Relaxed structures: Al0.0625Ga0.9375As/In0.25Al0.75P on GaAs(001)

Each layer is strained to the substrate's lattice, and an alloy is one quasirandom cell.

A superlattice of the two layers (Al19As24Ga22In7P24), relaxed in r2SCAN:
96
Lattice="7.9917 0 0 0 7.9917 0 0 0 33.3722" pbc="T T T"
Ga 4.038 0.004 0.746
Al 7.959 0.004 0.717
Ga 7.952 3.993 0.737
Ga 4.035 3.993 0.775
As 1.994 0.003 2.102
As 1.99 3.993 2.12
As 6.007 0.002 2.183
As 6.003 3.995 2.204
Ga 1.997 1.994 3.535
Ga 1.997 5.998 3.53
Ga 5.996 1.994 3.591
Ga 5.996 5.999 3.588
As 0.014 1.996 4.974
As 3.983 1.998 4.97
As 0.015 5.996 4.971
As 3.983 5.994 4.967
Ga 0.007 0 6.38
Ga 3.989 0 6.38
Ga 0.007 3.996 6.38
Ga 3.99 3.996 6.379
As 1.996 0 7.793
As 5.996 0 7.783
As 1.999 3.996 7.796
As 5.994 3.996 7.786
Ga 1.996 1.996 9.201
Ga 5.997 1.996 9.199
Ga 1.996 5.995 9.201
Ga 5.997 5.995 9.199
As 0.003 1.993 10.618
As 3.994 1.988 10.603
As 0.003 5.999 10.617
As 3.995 6.004 10.602
Al 0.008 -0.001 12.036
Ga 3.992 -0.001 12.031
Ga 0.006 3.996 12.021
Ga 3.992 3.996 11.987
As 2.021 3.997 13.422
As 5.974 3.997 13.393
As 5.994 7.991 13.43
As 2.002 7.99 13.46
Ga 5.972 2.014 14.814
Ga 5.973 5.977 14.818
Ga 2.027 2.015 14.856
Ga 2.027 5.977 14.863
As 7.973 2.099 16.19
As 7.971 5.893 16.199
As 4.023 1.999 16.289
As 4.025 5.993 16.296
Al 4.038 0.004 17.714
In 7.944 0.004 17.693
Al 4.031 3.992 17.71
Al 7.952 3.992 17.708
P 1.994 3.992 18.93
P 2.092 0.003 19.013
P 5.991 3.986 19.111
P 5.896 0.01 19.195
In 2.01 2.017 20.501
Al 5.976 2.011 20.506
In 2.01 5.975 20.492
Al 5.978 5.981 20.464
P 4.092 2.006 21.944
P 7.891 1.998 21.919
P 4.112 5.983 21.905
P 7.874 5.993 21.88
Al 4.038 4.012 23.212
Al 7.939 4.013 23.207
Al 4.041 7.973 23.216
Al 7.942 7.974 23.211
P 2.002 4.094 24.435
P 1.996 7.893 24.459
P 5.979 3.996 24.57
P 5.993 7.99 24.594
In 2.017 2.011 25.886
Al 5.977 2.012 25.889
Al 2.013 5.979 25.873
Al 5.979 5.979 25.887
P 7.982 5.896 27.158
P 4.009 5.994 27.241
P 4.11 1.996 27.334
P 7.881 2.094 27.252
Al 4.04 4.015 28.603
Al 7.939 4.018 28.604
Al 4.047 7.971 28.612
In 7.932 7.968 28.617
P 1.994 4 29.808
P 2.097 7.989 29.906
P 5.986 4.018 30.02
P 5.885 7.975 30.121
In 2.017 2.026 31.376
Al 5.973 2.022 31.381
In 2.018 5.967 31.386
Al 5.974 5.974 31.413
P 4.096 2.019 32.823
P 7.891 2.003 32.781
P 4.091 5.974 32.838
P 7.898 5.99 32.796
